Relaxed surfaces of AgGa2LiSe4 (I-4)

Miller indices refer to the conventional cell with roughly a = 6.0 Å, c = 10.9 Å. A slab's termination, or an adsorbate's site, needn't be the most stable one. Unless it was free, the lattice is the bulk crystal's, which may come from another functional.

A (101) slab (3 Ag, 6 Ga, 3 Li and 12 Se atoms), relaxed in r2SCAN with the first 10 atoms held:
24
Lattice="5.951 0 0 -2.9755 6.2062 0 0 0 29.298" pbc="T T F"
Se 1.448 5.373 11.653
Ag 2.975 3.353 12.422
Se 1.332 1.388 13.09
Li 0 5.743 13.728
Se -1.448 3.797 14.538
Ga 0 1.927 15.034
Se 4.619 0 15.631
Ga 2.975 4.316 16.339
Se 1.448 2.52 16.876
Ag 2.975 0.5 17.645
Se 0.952 4.155 7.607
Ag 2.833 5.633 8.07
Li 2.717 2.651 8.635
Se 1.629 0.505 9.39
Ga 0.098 4.728 9.732
Se -1.343 2.865 10.39
Ga -0.02 0.978 11.131
Se -1.656 4.741 18.292
Li 0.076 3.042 19
Se 4.65 0.985 19.682
Ga 3 5.193 20.294
Ga 2.653 1.311 20.87
Se 1.59 3.398 21.049
Se -1.37 5.767 21.976

A (101) slab (3 Ag, 6 Ga, 3 Li and 12 Se atoms), relaxed in r2SCAN with the first 10 atoms held:
24
Lattice="5.951 0 0 -2.9755 6.2062 0 0 0 29.2573" pbc="T T F"
Li 0 5.743 11.612
Se -1.448 3.797 12.422
Ga 0 1.927 12.918
Se 4.619 0 13.515
Ga 2.975 4.316 14.224
Se 1.448 2.52 14.76
Ag 2.975 0.5 15.529
Se -1.644 4.741 16.197
Li 0 2.89 16.835
Se 4.503 0.944 17.645
Se 1.46 0.353 7.189
Se 4.556 2.741 8.08
Ga -0.388 4.855 8.277
Ga -0.015 0.969 8.952
Se 1.497 5.28 9.618
Ag 3.102 3.213 10.23
Se 1.303 1.377 10.955
Ga 2.974 5.296 18.138
Se 1.678 3.331 18.727
Ga 3.064 1.477 19.531
Se -1.447 5.814 19.941
Ag -0.313 3.401 20.344
Li -0.056 0.546 21.543
Se 3.973 1.976 21.648

A (110) slab (3 Ag, 6 Ga, 3 Li and 12 Se atoms), relaxed in r2SCAN with the first 8 atoms held:
24
Lattice="6.8826 0 0 -1.7372 6.6598 0 0 0 25.1404" pbc="T T F"
Se 0.26 2.633 11.408
Ag 0 0 11.49
Ga 2.573 3.33 11.49
Se 2.663 5.744 11.572
Se 3.634 2.407 13.455
Ga 3.441 0 13.594
Li -0.869 3.33 13.594
Se -0.576 5.866 13.732
Se 2.756 6.082 6.915
Se 0.049 2.458 7.339
Ga 6.455 0.162 7.783
Ag 2.35 3.73 7.77
Se -0.636 5.752 9.239
Li 1.778 6.604 9.228
Ga -0.866 3.337 9.377
Se 3.757 2.489 9.564
Se 2.867 5.914 15.566
Ga 0.005 0.047 15.697
Se 0.237 2.463 15.746
Ag 2.893 3.213 15.933
Ga 5.536 3.452 17.232
Li 3.287 0.144 17.518
Se -0.861 5.741 17.716
Se 3.756 2.498 18.282

A (102) slab (6 Ag, 12 Ga, 6 Li and 24 Se atoms), relaxed in r2SCAN with the first 16 atoms held:
48
Lattice="5.951 0 0 0 16.1341 0 0 0 24.6548" pbc="T T F"
Se 1.448 3.642 11.218
Se 1.644 7.533 11.233
Ag 2.975 1.482 11.292
Ga 2.975 5.516 11.292
Ga 2.975 9.549 11.292
Li 2.975 13.583 11.292
Se 1.332 15.541 11.288
Se 1.528 11.48 11.428
Se 4.423 9.515 13.227
Se 4.619 13.405 13.242
Li 0 3.321 13.301
Se 4.307 5.279 13.296
Ag 0 7.354 13.301
Ga 0 11.388 13.301
Ga 0 15.421 13.301
Se 4.503 1.218 13.437
Se 1.751 11.924 6.898
Se 1.342 8.099 6.95
Se 1.133 3.773 7.095
Se 1.393 15.753 7.35
Li 2.667 1.904 7.597
Ag 2.46 5.896 7.742
Ga 2.53 9.826 7.779
Ga 2.652 13.864 7.877
Li 0.047 7.638 9.106
Ag 0.26 11.72 9.092
Se 4.606 1.691 9.229
Ga 0.104 3.714 9.165
Se 4.341 9.753 9.301
Se 4.519 13.817 9.279
Ga 5.923 15.866 9.318
Se 4.49 5.606 9.414
Se 1.648 3.104 15.221
Se 1.475 15.344 15.224
Ga 2.975 5.064 15.302
Se 1.356 11.262 15.285
Ga 3.062 1.073 15.427
Se 1.648 7.152 15.384
Li 2.962 9.307 15.353
Ag 3.266 13.343 15.55
Ga 5.584 7.142 16.549
Ag 5.598 2.797 16.807
Ga 5.515 11.207 16.826
Li 5.602 15.154 17.069
Se 4.424 5.227 17.227
Se 4.559 9.092 17.388
Se 4.048 0.927 17.524
Se 4.486 12.956 17.818
